Crystal record: Y2Ni2Te (P-6m2)

The starting structure is a guess, made by putting other elements into another crystal's structure, and relaxing or resizing it with learned potentials.

How was it computed?
The geometry is from r2SCAN (500 eV cutoff) under symmetry constraints. Values from the hybrid HSE06 follow a separate relaxation.

Computing times, on virtual CPUs of a shared AMD EPYC server
Method | k-points | One run
r2SCAN | 11×11×5 | 54 s on 1 CPU
r2SCAN+rVV10 | 11×11×5 | 30 s on 1 CPU
HSE06 | 9×9×4 | 66 s on 4 CPUs
One run is the wall time to compute the 5-atom cell from scratch, at fixed geometry with those k-points, plus any analysis of its bands, orbitals and charges, which differs between methods.

The properties listed below are for a state with no moment on Ni. The plasma energy is the unscreened one, from the bands' slopes on the Fermi surface, which was sampled on a fine grid of its own, and not on the k-mesh. It is not the plasmon's energy, which is shifted by transitions between bands. Among metals that have been measured, Drude fits to optical data mostly come within 10% of such values for simple and noble metals. They are up to about 40% lower for transition metals and their compounds, and lower still for strongly correlated ones. The mean over directions is a root mean square, and can be far from the value in any one direction: here the values in the basal plane and along c differ by a factor of up to 2.8. The resistivity is only the part that phonons cause in a perfect, ordered crystal, by the Boltzmann equation with harmonic phonons and no thermal expansion. In tests, half of 74 compounds measured 1.1 to 2 times r2SCAN's value, or 1.2 to 2.1 times PBEsol's, in part from their defects. A quarter measured more, carbides often several times as much, and a few about a third less than was computed. With a mean free path under about 3 nm a real metal's resistivity begins to saturate. That is left out, and may be why PBEsol puts titanium's and vanadium's about 25% high. Vanadium's is 60% high in r2SCAN, which makes its coupling too strong. The mean over directions is the inverse of the mean conductivity, and is near a polycrystal's value. HSE06 tends to make a metal's bands too wide and its moments too large, so a GGA is often nearer to measurement.

What does the calculation predict?
Property | Method and value
Formation energy (eV/atom) | r2SCAN gives −0.866, HSE06 gives −0.851
Volume per atom (Å³) | r2SCAN gives 22.22, HSE06 gives 22.24
Resistivity from phonons at 300 K (mean over directions), in μΩ cm | r2SCAN gives 88.3
Drude plasma energy (mean over directions), in eV | r2SCAN gives 2.89

It has no band gap in r2SCAN, and the states at the Fermi level are mainly Ni d and Y d. It has none in HSE06 either.

What is known of its stability?
At 0 K, r2SCAN finds no imaginary vibration in a supercell of 160 atoms, though HSE06 finds it unstable, with imaginary vibration at the zone centre (down to 34i cm⁻¹).

Where are the atoms?
{"space_group": "P-6m2 (No. 187)", "abc_angstrom": [4.025, 4.025, 7.921], "angles": [90, 90, 120], "sites": [["Ni", "1a", 0, 0, 0], ["Ni", "1c", 0.3333, 0.6667, 0], ["Y", "2i", 0.6667, 0.3333, 0.2277], ["Te", "1b", 0, 0, 0.5]]}